Relaxed structures from a DFT study of these cases:
- an O vacancy with added H and F near the interface of amorphous Al2O3 on amorphous InGaZnO4
- an O vacancy near the interface of amorphous Al2O3 on amorphous InGaZnO4

They can include metastable forms and reference structures, such as a clean host or a free molecule. Learned potentials proposed many of the starting structures, and made any amorphous part.

A periodic cell (Al52FGa20HIn20O157Zn20, charge +1, net moment 1 μB), relaxed in HSE06:
271
Lattice="11 0 0 0 11 0 0 0 25.6374" pbc="T T T"
H 10.385 9.828 0.085
Ga 8.281 3.8 0.209
In 2.557 3.861 0.446
O 7.483 9.449 0.393
Zn 6.846 0.276 0.547
O 5.729 7.12 0.565
Zn 3.613 0.532 0.692
O 1.377 7.708 0.924
Ga 5.629 5.238 1.041
O 9.081 5.359 0.966
O 5.803 3.216 1.115
In 3.637 7.526 1.057
O 3.772 5.381 1.224
In 10.963 6.246 1.382
Zn 1.361 9.57 1.538
O 3.289 9.728 1.491
O 0.249 1.123 1.594
O 3.066 2.2 1.636
O 8.926 2.768 1.588
Zn 10.822 3.032 1.604
O 5.531 0.369 2.067
O 0.94 4.501 2.131
In 7.902 8.774 2.328
Ga 5.753 2.11 2.541
O 9.608 7.457 2.685
O 6.354 5.507 2.823
Zn 8.377 5.669 2.817
O 8.707 10.619 2.789
Ga 10.39 0.311 2.99
O 4.379 7.742 3.067
In 4.379 9.92 3.326
Ga 2.869 2.011 3.423
O 0.452 9.744 3.364
Zn 8.762 2.82 3.522
O 1.109 6.739 3.568
O 7.049 2.009 3.865
O 4.588 2.705 3.877
Ga 1.369 4.859 3.94
Zn 4.995 4.693 4.011
Ga 10.819 8.012 3.975
O 6.357 9.466 4.03
O 2.997 0.324 4.077
O 9.183 4.55 4.213
O 10.051 1.507 4.348
O 1.652 2.981 4.339
Zn 2.934 7.14 4.255
In 6.077 7.356 4.34
O 3.193 5.203 4.55
In 7.679 0.082 4.594
Zn 1.674 10.158 4.921
O 3.062 8.831 5.136
O 7.895 7.008 5.225
Ga 5.696 2.403 5.506
Zn 0.068 2.721 5.6
O 6.149 4.215 5.562
O 0.792 4.85 5.791
O 10.768 8.119 5.767
In 8.251 5.06 5.958
O 8.934 10.181 5.961
O 5.076 6.836 6.107
O 6.615 0.953 6.155
In 2.723 3.971 6.308
O 4.093 2.27 6.533
Zn 0.333 6.467 6.693
O 1.027 10.667 6.723
In 8.775 8.239 6.767
In 3.929 8.277 6.971
Zn 2.757 0.848 7.074
O 1.439 2.485 7.137
O 9.72 2.465 7.127
In 9.99 0.366 7.272
Zn 5.61 5.344 7.367
O 9.487 6.262 7.392
O 4.25 10.35 7.368
O 1.86 7.542 7.588
O 7.463 4.451 7.784
Ga 0.936 9.136 7.783
O 3.926 4.462 7.938
O 7.043 8.822 7.889
In 6.393 10.84 7.89
In 8.032 2.576 8.542
Ga 4.327 2.7 8.497
O 10.217 8.941 8.456
O 8.356 0.391 8.611
O 6.016 1.938 8.673
In 0.234 3.046 8.76
Zn 8.585 5.534 9.008
O 3.264 1.158 9.061
O 4.228 8.293 9.087
Ga 3.868 10.182 9.249
O 10.868 0.988 9.322
O 5.886 6.045 9.273
O 1.973 9.694 9.303
O 9.463 3.832 9.627
Zn 2.254 7.562 9.597
In 6.299 8.071 9.667
Zn 1.591 0.473 9.989
O 1.617 3.899 10.007
O 5.589 10.468 9.98
Ga 9.995 7.979 10.071
O 8.335 7.091 10.198
O 4.461 3.393 10.35
Ga 4.672 5.253 10.379
O 0.466 6.959 10.405
In 9.309 0.272 10.578
Zn 5.953 1.496 10.605
O 7.903 1.822 10.738
O 3.18 6.376 10.789
Ga 2.804 2.992 11.163
O 9.749 9.386 11.292
O 2.062 1.379 11.588
In 1.21 5.356 11.618
In 9.156 3.133 11.693
O 3.395 9.323 11.828
O 5.404 5.902 12.027
Zn 7.493 6.375 11.974
Ga 4.213 7.49 11.989
O 5.916 8.424 11.958
Zn 5.063 10.325 12.228
O 5.16 1.245 12.311
O 10.954 3.727 12.287
O 10.084 1.051 12.503
O 2.82 4.197 12.518
O 8.078 4.662 12.473
Ga 0.897 1.231 12.978
Ga 9.811 8.894 13.084
O 8.293 7.778 13.231
Ga 2.299 9.11 13.315
Zn 4.337 4.846 13.435
O 0.55 8.262 13.425
O 3.252 7.349 13.522
Ga 5.938 2.021 13.732
O 0.651 5.604 13.675
O 7.799 2.201 13.807
Ga 6.679 8.457 13.79
O 1.493 10.739 13.874
O 5.872 3.827 14.046
Al 0.068 4.005 14.086
Al 7.733 4.082 14.098
O 6.271 10.209 14.057
O 0.899 2.446 14.308
O 9.512 9.976 14.533
Al 0.663 6.984 14.668
In 9.277 1.076 14.782
O 9.434 3.851 14.845
O 7.449 5.583 15.074
O 3.067 9.226 15.109
O 5.728 7.607 15.221
O 4.118 5.682 15.339
Al 3.637 7.504 15.326
O 5.34 1.446 15.418
O 10.193 7.248 15.59
Al 1.894 10.432 15.624
Al 6.197 10.92 15.675
O 3.057 3.367 15.813
Al 5.812 5.685 15.84
O 1.977 6.764 15.778
Al 9.808 8.994 15.999
Al 1.374 2.485 16.062
O 0.674 4.232 16.07
Al 2.458 5.025 16.068
Al 8.638 6.491 16.061
O 7.845 0.281 16.232
O 2.211 0.973 16.313
O 8.182 8.258 16.335
O 10.492 1.861 16.411
Al 4.584 2.749 16.428
O 0.424 9.68 16.382
Al 9.8 3.55 16.661
O 5.726 4.1 16.801
O 5.526 9.745 16.786
Al 6.507 8.217 16.922
O 8.07 2.793 17.223
O 8.932 5.132 17.197
O 3.969 7.663 17.268
O 6.663 6.392 17.362
Al 7.281 4.307 17.611
O 2.706 10.152 17.717
Al 7.916 1.138 17.781
O 2.527 5.188 17.839
Al 4.177 9.311 17.827
O 4.262 1.914 17.934
O 1.509 2.553 18.071
Al 0.966 9.579 18.094
Al 2.614 1.027 18.151
Al 2.723 6.869 18.277
O 10.308 3.491 18.506
O 1.359 7.925 18.512
O 6.489 0.526 18.635
Al 1.146 4.297 18.599
O 10.206 9.099 18.62
Al 10.895 1.79 18.73
O 6.762 8.496 18.697
O 9.335 0.828 18.788
O 0.853 0.199 18.876
O 0.107 5.728 18.858
Al 7.219 6.788 19.121
Al 9.452 5.041 19.192
Al 10.699 7.425 19.242
O 7.484 4.714 19.319
O 8.949 6.821 19.317
Al 5.101 1.479 19.455
O 4.576 9.335 19.601
Al 9.529 10.319 19.7
Al 6.406 9.963 19.767
O 3.329 0.841 19.894
O 3.467 6.756 19.891
O 1.863 4.26 20.307
O 5.959 6.371 20.298
O 5.986 2.778 20.406
O 0.463 1.894 20.535
O 8.015 10.191 20.494
Al 6.146 4.606 20.732
Al 4.885 7.758 20.677
Al 1.001 0.165 20.764
O 2.058 9.696 20.81
O 5.569 0.328 20.867
Al 3.751 10.403 20.935
O 9.77 4.718 20.953
Al 2.979 5.474 20.979
O 0.135 7.428 20.958
O 10.465 10.359 21.158
O 6.252 8.766 21.422
Al 1.333 3.039 21.476
O 4.38 4.546 21.54
Al 1.696 8.123 21.708
Al 6.571 1.635 21.763
Al 0.106 5.767 21.761
O 3.676 8.278 21.944
O 8.259 2.272 22.148
O 1.901 6.287 22.118
Al 7.626 9.632 22.109
Al 8.81 4.019 22.245
O 7.226 4.819 22.227
O 2.718 2.445 22.448
O 1.111 0.302 22.595
O 0.532 4.071 22.618
O 3.873 10.9 22.74
Al 4.155 3.389 22.855
O 7.006 0.101 22.981
O 9.09 9.124 23.022
Al 10.71 10.173 22.954
O 5.629 2.439 23.062
O 10.012 6.002 23.194
Al 2.535 0.883 23.316
O 0.777 8.576 23.299
O 5.159 6.395 23.379
Al 4.296 7.844 23.514
Al 6.677 5.731 23.645
Al 9.326 7.51 23.715
Al 5.367 10.789 23.666
Al 8.691 1.744 23.803
O 10.06 0.698 24.117
O 9.275 3.602 24.065
O 7.652 7.154 24.147
Al 10.975 4.391 24.233
O 5.438 9.088 24.185
O 4.062 3.517 24.619
Al 1.288 7.505 24.72
O 3.031 7.729 24.672
Al 5.701 2.648 24.948
O 2.17 0.858 24.992
O 0.898 5.698 25.047
O 5.17 0.824 25.087
O 7.493 1.969 25.1
O 6.708 4.61 25.054
F 10.152 7.771 25.22
Al 6.616 8.195 25.168
O 0.602 3.028 25.324
Al 0.438 0.995 25.408
O 0.289 10.138 25.635

A periodic cell (Al52FGa20HIn20O157Zn20), relaxed in HSE06:
271
Lattice="11 0 0 0 11 0 0 0 25.6374" pbc="T T T"
H 10.436 9.622 0.07
Ga 8.308 3.743 0.234
O 7.568 9.423 0.359
In 2.558 3.93 0.473
O 5.696 7.145 0.532
Zn 6.841 0.207 0.608
Zn 3.593 0.519 0.705
O 9.058 5.33 0.92
Ga 5.648 5.238 1.026
O 1.353 7.704 0.951
O 5.768 3.148 1.11
In 3.627 7.552 1.088
O 3.796 5.416 1.244
In 0.012 6.105 1.285
O 0.181 0.798 1.563
O 2.946 2.182 1.619
O 8.986 2.715 1.614
Zn 10.915 2.795 1.639
O 3.235 9.752 1.572
Zn 1.351 9.574 1.78
O 5.52 0.32 2.121
O 0.887 4.374 2.21
In 7.873 8.621 2.32
Ga 5.762 2.08 2.558
O 9.691 7.347 2.602
O 6.405 5.389 2.737
Zn 8.39 5.633 2.777
O 8.569 10.557 2.864
Ga 10.258 0.212 3.047
O 4.392 7.785 3.086
Ga 2.869 2.023 3.432
O 0.344 9.671 3.445
Zn 8.767 2.806 3.545
In 4.285 9.947 3.452
O 1.18 6.699 3.575
O 7.042 1.991 3.893
O 4.59 2.698 3.873
Ga 1.381 4.847 3.966
Zn 5.048 4.764 3.983
Ga 10.806 7.873 3.971
O 2.856 0.341 4.108
O 9.177 4.546 4.223
O 10.113 1.522 4.312
Zn 3.001 7.114 4.297
In 6.194 7.608 4.343
O 1.699 2.988 4.407
O 3.231 5.179 4.554
In 7.543 0.031 4.666
O 5.927 9.712 4.717
Zn 1.559 10.134 4.97
O 2.964 8.832 5.156
O 7.914 7.03 5.335
Ga 5.749 2.458 5.509
O 6.159 4.268 5.549
Zn 0.103 2.714 5.604
O 0.818 4.854 5.827
O 10.763 8.075 5.756
In 8.271 5.084 5.966
O 5.087 6.883 6.036
O 8.931 10.187 5.963
O 6.826 1.18 6.306
In 2.761 3.969 6.303
O 4.151 2.278 6.545
Zn 0.364 6.469 6.734
In 8.815 8.247 6.803
O 1.006 10.68 6.776
In 3.994 8.351 6.915
Zn 2.778 0.873 7.064
O 9.763 2.472 7.125
O 1.482 2.486 7.16
In 9.981 0.372 7.27
Zn 5.611 5.397 7.309
O 4.271 10.407 7.381
O 9.528 6.256 7.451
O 1.874 7.566 7.605
O 7.46 4.453 7.776
Ga 0.96 9.153 7.835
O 3.957 4.481 7.946
O 7.073 8.863 7.916
In 6.405 10.868 7.872
In 8.022 2.564 8.477
Ga 4.349 2.714 8.505
O 10.233 8.954 8.485
O 8.373 0.399 8.634
O 6.019 1.942 8.738
In 0.235 3.058 8.749
Zn 8.569 5.53 9.013
O 4.245 8.315 9.049
O 3.281 1.179 9.075
O 5.908 6.075 9.245
O 10.874 1.01 9.349
O 1.997 9.716 9.338
Ga 3.883 10.201 9.256
O 9.445 3.816 9.613
Zn 2.295 7.555 9.571
In 6.307 8.099 9.662
Zn 1.606 0.51 9.979
O 1.609 3.922 10.007
O 5.598 10.46 10.007
Ga 10.004 7.977 10.086
O 8.344 7.092 10.214
Ga 4.691 5.271 10.334
O 4.459 3.42 10.36
O 0.489 6.978 10.419
In 9.322 0.273 10.589
Zn 5.976 1.495 10.633
O 7.916 1.801 10.783
O 3.204 6.382 10.776
Ga 2.803 3.02 11.159
O 9.752 9.386 11.312
O 2.076 1.402 11.59
In 1.205 5.37 11.612
In 9.16 3.152 11.665
O 3.423 9.313 11.824
O 5.418 5.897 12.006
Zn 7.502 6.386 11.967
Ga 4.233 7.484 11.982
O 5.939 8.414 11.966
Zn 5.087 10.323 12.207
O 5.156 1.248 12.323
O 10.957 3.72 12.284
O 10.098 1.03 12.544
O 2.801 4.211 12.532
O 8.088 4.671 12.475
Ga 0.914 1.233 12.973
Ga 9.824 8.907 13.105
O 8.315 7.775 13.252
Ga 2.32 9.107 13.301
Zn 4.345 4.851 13.409
O 0.568 8.277 13.429
O 3.263 7.339 13.512
Ga 5.945 2.027 13.732
O 0.618 5.625 13.657
O 7.801 2.209 13.822
Ga 6.697 8.458 13.789
O 1.537 10.745 13.858
O 5.874 3.836 14.045
O 6.29 10.21 14.049
Al 0.077 4.011 14.079
Al 7.743 4.081 14.094
O 0.894 2.441 14.308
O 9.53 9.972 14.568
Al 0.671 6.993 14.664
In 9.302 1.078 14.761
O 9.443 3.852 14.842
O 7.461 5.585 15.071
O 3.107 9.228 15.091
O 5.739 7.604 15.216
O 4.128 5.687 15.332
Al 3.652 7.503 15.314
O 5.345 1.445 15.414
O 10.216 7.256 15.606
Al 1.938 10.439 15.602
Al 6.209 10.922 15.662
O 3.074 3.378 15.793
Al 5.82 5.686 15.827
O 1.99 6.771 15.765
Al 1.398 2.502 16.047
O 0.692 4.249 16.03
Al 8.656 6.498 16.043
Al 9.834 8.996 16.044
Al 2.47 5.033 16.059
O 7.85 0.302 16.212
O 2.238 0.986 16.286
O 8.191 8.254 16.333
O 0.476 9.672 16.348
O 10.511 1.872 16.431
Al 4.598 2.76 16.411
Al 9.806 3.568 16.648
O 5.735 4.106 16.791
O 5.545 9.742 16.775
Al 6.518 8.209 16.916
O 8.073 2.819 17.217
O 8.941 5.151 17.19
O 3.977 7.661 17.268
O 6.659 6.387 17.363
Al 7.285 4.337 17.606
O 2.739 10.164 17.687
Al 7.908 1.161 17.752
O 2.534 5.191 17.832
Al 4.197 9.309 17.814
O 4.277 1.936 17.922
O 1.534 2.573 18.031
Al 2.633 1.044 18.12
Al 1.002 9.582 18.055
Al 2.735 6.867 18.282
O 10.328 3.509 18.468
O 1.38 7.941 18.521
O 10.2 9.093 18.523
O 6.489 0.541 18.612
Al 10.896 1.793 18.634
Al 1.157 4.299 18.607
O 9.334 0.827 18.732
O 6.761 8.494 18.689
O 0.87 0.207 18.801
O 0.124 5.742 18.837
Al 7.223 6.785 19.126
Al 9.469 5.046 19.182
Al 10.708 7.43 19.231
O 7.488 4.741 19.315
O 8.958 6.832 19.316
Al 5.116 1.506 19.445
O 4.575 9.346 19.59
Al 9.511 10.311 19.616
Al 6.4 9.973 19.748
O 3.332 0.87 19.87
O 3.47 6.745 19.897
O 1.869 4.253 20.316
O 5.964 6.383 20.315
O 0.471 1.911 20.436
O 5.997 2.802 20.403
O 8.018 10.186 20.456
Al 1.016 0.195 20.68
Al 4.875 7.764 20.684
O 5.584 0.352 20.846
Al 6.167 4.62 20.756
O 2.079 9.726 20.776
O 9.809 4.679 20.906
Al 3.763 10.44 20.906
Al 2.978 5.468 21.002
O 0.136 7.442 20.95
O 10.476 10.372 21.044
O 6.236 8.787 21.4
Al 1.317 3.005 21.458
O 4.388 4.552 21.573
Al 1.707 8.139 21.679
Al 6.603 1.674 21.761
Al 0.102 5.75 21.763
O 3.658 8.257 21.947
O 1.87 6.277 22.109
Al 7.614 9.637 22.076
O 8.272 2.331 22.176
Al 8.883 4.152 22.329
O 7.219 4.845 22.259
O 1.062 0.422 22.5
O 2.713 2.445 22.456
O 0.487 3.994 22.63
O 3.882 10.905 22.704
Al 10.664 10.227 22.817
Al 4.151 3.376 22.878
O 9.085 9.079 22.926
O 7.032 0.12 22.954
O 9.829 5.932 23.036
O 5.617 2.406 23.07
O 0.819 8.793 23.18
Al 2.517 0.853 23.281
O 5.086 6.419 23.464
Al 9.264 7.453 23.609
Al 4.252 7.9 23.553
Al 5.379 10.823 23.649
Al 6.615 5.731 23.682
Al 8.681 1.693 23.799
O 10.018 0.539 24.088
O 9.309 3.527 24.122
O 5.469 9.117 24.148
O 7.625 7.148 24.15
Al 0.077 3.987 24.317
O 4.049 3.479 24.638
O 2.97 8.046 24.712
O 2.168 0.583 24.942
Al 1.231 8.322 24.859
Al 5.7 2.614 24.975
F 10.341 7.646 24.987
O 5.172 0.793 25.11
O 7.501 1.931 25.117
O 6.693 4.579 25.064
O 0.98 5.171 25.234
Al 6.614 8.217 25.162
O 0.543 2.612 25.323
Al 0.441 0.802 25.379
O 0.358 9.866 25.563

A periodic cell (Al52FGa20HIn20O157Zn20), relaxed in HSE06:
271
Lattice="11 0 0 0 11 0 0 0 25.6374" pbc="T T T"
H 10.365 9.825 0.059
Ga 8.261 3.757 0.197
In 2.541 3.857 0.445
O 7.54 9.421 0.364
O 5.7 7.094 0.49
Zn 6.838 0.211 0.627
Zn 3.594 0.525 0.72
O 9.114 5.313 0.881
O 1.391 7.706 0.903
Ga 5.612 5.202 0.989
O 5.757 3.148 1.073
In 3.654 7.548 1.091
O 3.759 5.381 1.201
In 10.977 6.232 1.355
Zn 1.317 9.566 1.53
O 3.24 9.758 1.547
O 0.162 1.098 1.573
O 3.026 2.192 1.645
O 8.887 2.772 1.622
Zn 10.793 3.025 1.62
O 5.517 0.34 2.13
O 0.935 4.495 2.123
In 7.875 8.67 2.33
Ga 5.72 2.11 2.545
O 9.656 7.379 2.64
O 6.402 5.367 2.686
Zn 8.364 5.616 2.736
O 8.591 10.613 2.821
Ga 10.286 0.301 2.979
O 4.408 7.799 3.076
O 0.372 9.739 3.329
Ga 2.859 2.057 3.443
In 4.261 9.974 3.441
Zn 8.736 2.816 3.565
O 1.167 6.763 3.554
O 7.009 2.018 3.881
O 4.579 2.748 3.877
Ga 1.397 4.905 3.928
Ga 10.819 7.975 3.949
Zn 5.058 4.803 3.97
O 2.874 0.394 4.155
O 9.178 4.568 4.2
O 10.069 1.525 4.339
O 1.646 3.045 4.335
Zn 3.002 7.153 4.28
In 6.2 7.666 4.358
O 3.234 5.218 4.532
In 7.551 0.069 4.635
O 5.918 9.761 4.705
Zn 1.536 10.17 4.914
O 2.953 8.87 5.129
O 7.905 7.061 5.35
Ga 5.75 2.494 5.496
O 6.166 4.307 5.537
Zn 0.091 2.764 5.571
O 10.774 8.147 5.737
O 0.831 4.91 5.793
In 8.277 5.113 5.951
O 5.075 6.92 6.028
O 8.906 10.206 5.952
O 6.838 1.22 6.295
In 2.759 4.021 6.293
O 4.149 2.322 6.531
Zn 0.37 6.521 6.699
O 0.998 10.714 6.74
In 8.816 8.277 6.807
In 3.972 8.385 6.9
Zn 2.776 0.907 7.018
O 1.477 2.527 7.117
O 9.762 2.519 7.104
In 9.974 0.419 7.215
Zn 5.613 5.434 7.302
O 9.545 6.282 7.429
O 4.273 10.44 7.354
O 1.873 7.606 7.588
O 7.463 4.486 7.764
Ga 0.953 9.194 7.811
In 6.412 10.893 7.85
O 3.957 4.514 7.936
O 7.074 8.89 7.923
In 8.016 2.589 8.457
Ga 4.348 2.741 8.49
O 10.234 8.965 8.474
O 8.383 0.429 8.605
O 6.017 1.963 8.729
In 0.238 3.079 8.727
O 3.267 1.21 9.047
Zn 8.586 5.549 8.995
O 4.233 8.35 9.033
O 5.896 6.102 9.241
Ga 3.878 10.242 9.223
O 10.878 1.034 9.324
O 1.993 9.747 9.317
O 9.443 3.828 9.599
Zn 2.294 7.592 9.565
In 6.291 8.124 9.66
Zn 1.602 0.535 9.971
O 1.611 3.925 9.998
O 5.583 10.488 9.997
Ga 10.007 7.982 10.07
O 8.349 7.098 10.203
O 4.457 3.435 10.346
Ga 4.683 5.287 10.327
O 0.494 6.989 10.417
In 9.333 0.283 10.563
Zn 5.977 1.504 10.628
O 7.918 1.799 10.775
O 3.2 6.405 10.767
Ga 2.804 3.02 11.149
O 9.761 9.395 11.293
O 2.081 1.401 11.594
In 9.163 3.154 11.645
In 1.215 5.379 11.608
O 3.4 9.315 11.847
Zn 7.498 6.375 11.949
O 5.417 5.907 12.001
Ga 4.222 7.494 11.988
O 5.922 8.432 11.955
Zn 5.065 10.334 12.204
O 5.155 1.256 12.323
O 10.954 3.736 12.267
O 10.105 1.044 12.537
O 2.813 4.222 12.512
O 8.083 4.661 12.468
Ga 0.92 1.228 12.984
Ga 9.816 8.888 13.075
O 8.299 7.771 13.226
Ga 2.304 9.098 13.323
Zn 4.349 4.858 13.405
O 0.556 8.254 13.437
O 3.265 7.327 13.523
Ga 5.933 2.026 13.745
O 0.652 5.598 13.678
O 7.789 2.2 13.834
Ga 6.685 8.453 13.78
O 1.508 10.733 13.886
O 5.872 3.838 14.049
Al 0.072 3.994 14.058
Al 7.748 4.071 14.089
O 6.278 10.202 14.057
O 0.942 2.465 14.298
O 9.517 9.956 14.532
Al 0.668 6.971 14.677
In 9.283 1.058 14.755
O 9.452 3.847 14.835
O 7.463 5.566 15.073
O 3.066 9.201 15.117
O 5.735 7.589 15.213
O 4.125 5.663 15.345
Al 3.646 7.482 15.326
O 5.343 1.432 15.427
O 10.2 7.229 15.6
Al 1.899 10.412 15.635
Al 6.205 10.905 15.674
O 3.064 3.349 15.829
Al 5.822 5.651 15.827
O 1.984 6.744 15.781
Al 9.81 8.976 15.994
Al 1.379 2.47 16.061
O 0.682 4.216 16.107
Al 2.468 5.007 16.076
Al 8.643 6.471 16.068
O 7.855 0.258 16.228
O 2.213 0.955 16.32
O 8.187 8.24 16.334
O 10.501 1.844 16.38
Al 4.586 2.727 16.442
O 0.426 9.66 16.39
Al 9.816 3.53 16.652
O 5.734 4.074 16.805
O 5.529 9.726 16.781
Al 6.509 8.194 16.912
O 8.082 2.766 17.217
O 8.939 5.106 17.195
O 3.98 7.642 17.273
O 6.672 6.368 17.352
Al 7.294 4.277 17.607
O 2.71 10.127 17.715
Al 7.927 1.111 17.776
O 2.543 5.17 17.849
Al 4.185 9.291 17.829
O 4.263 1.886 17.943
O 1.512 2.527 18.084
Al 0.971 9.554 18.103
Al 2.614 1 18.161
Al 2.738 6.849 18.287
O 10.309 3.462 18.508
O 1.367 7.898 18.512
O 6.498 0.498 18.632
Al 1.147 4.278 18.587
O 10.216 9.073 18.634
O 6.772 8.473 18.686
O 9.346 0.803 18.786
Al 10.903 1.77 18.752
O 0.104 5.704 18.844
O 0.861 0.176 18.883
Al 7.222 6.765 19.112
Al 9.455 5.013 19.195
Al 10.704 7.396 19.243
O 7.493 4.679 19.315
O 8.951 6.793 19.318
Al 5.103 1.439 19.459
O 4.585 9.302 19.599
Al 9.538 10.298 19.708
Al 6.415 9.929 19.768
O 3.336 0.797 19.9
O 3.471 6.736 19.906
O 1.851 4.246 20.308
O 5.96 6.335 20.277
O 5.987 2.742 20.4
O 0.464 1.868 20.547
O 8.022 10.17 20.496
Al 6.147 4.572 20.723
Al 4.899 7.724 20.691
Al 1.009 0.137 20.774
O 2.054 9.662 20.799
O 5.576 0.287 20.865
O 9.776 4.69 20.956
Al 2.983 5.445 20.984
O 0.145 7.39 20.957
Al 3.753 10.351 20.952
O 10.47 10.338 21.168
O 6.277 8.729 21.406
Al 1.331 3.022 21.481
O 4.379 4.497 21.523
Al 1.7 8.099 21.71
Al 6.571 1.597 21.756
Al 0.118 5.738 21.774
O 3.693 8.298 21.942
O 8.252 2.239 22.126
O 1.92 6.271 22.126
Al 7.637 9.603 22.113
Al 8.802 3.981 22.236
O 7.221 4.786 22.213
O 2.714 2.412 22.436
O 1.127 0.263 22.598
O 0.547 4.058 22.627
Al 4.153 3.349 22.848
O 3.883 10.886 22.751
O 7.018 0.079 22.976
O 9.101 9.092 23.02
Al 10.718 10.15 22.971
O 5.616 2.38 23.058
O 10.024 5.979 23.202
Al 2.54 0.862 23.328
O 5.162 6.383 23.279
O 0.793 8.547 23.297
Al 4.318 7.834 23.512
Al 6.664 5.71 23.628
Al 9.327 7.481 23.727
Al 5.381 10.777 23.677
Al 8.676 1.71 23.788
O 9.267 3.569 24.032
O 10.058 0.683 24.088
O 7.648 7.125 24.127
Al 10.956 4.382 24.237
O 5.47 9.071 24.162
O 4.047 3.482 24.605
Al 1.328 7.482 24.713
O 3.065 7.728 24.677
Al 5.688 2.593 24.949
O 2.157 0.853 24.999
O 6.688 4.579 25.026
O 0.924 5.679 25.029
O 5.175 0.776 25.116
O 7.495 1.945 25.093
F 10.142 7.751 25.227
Al 6.638 8.184 25.162
O 0.576 3.015 25.327
Al 0.418 0.991 25.404
O 0.273 10.123 25.593
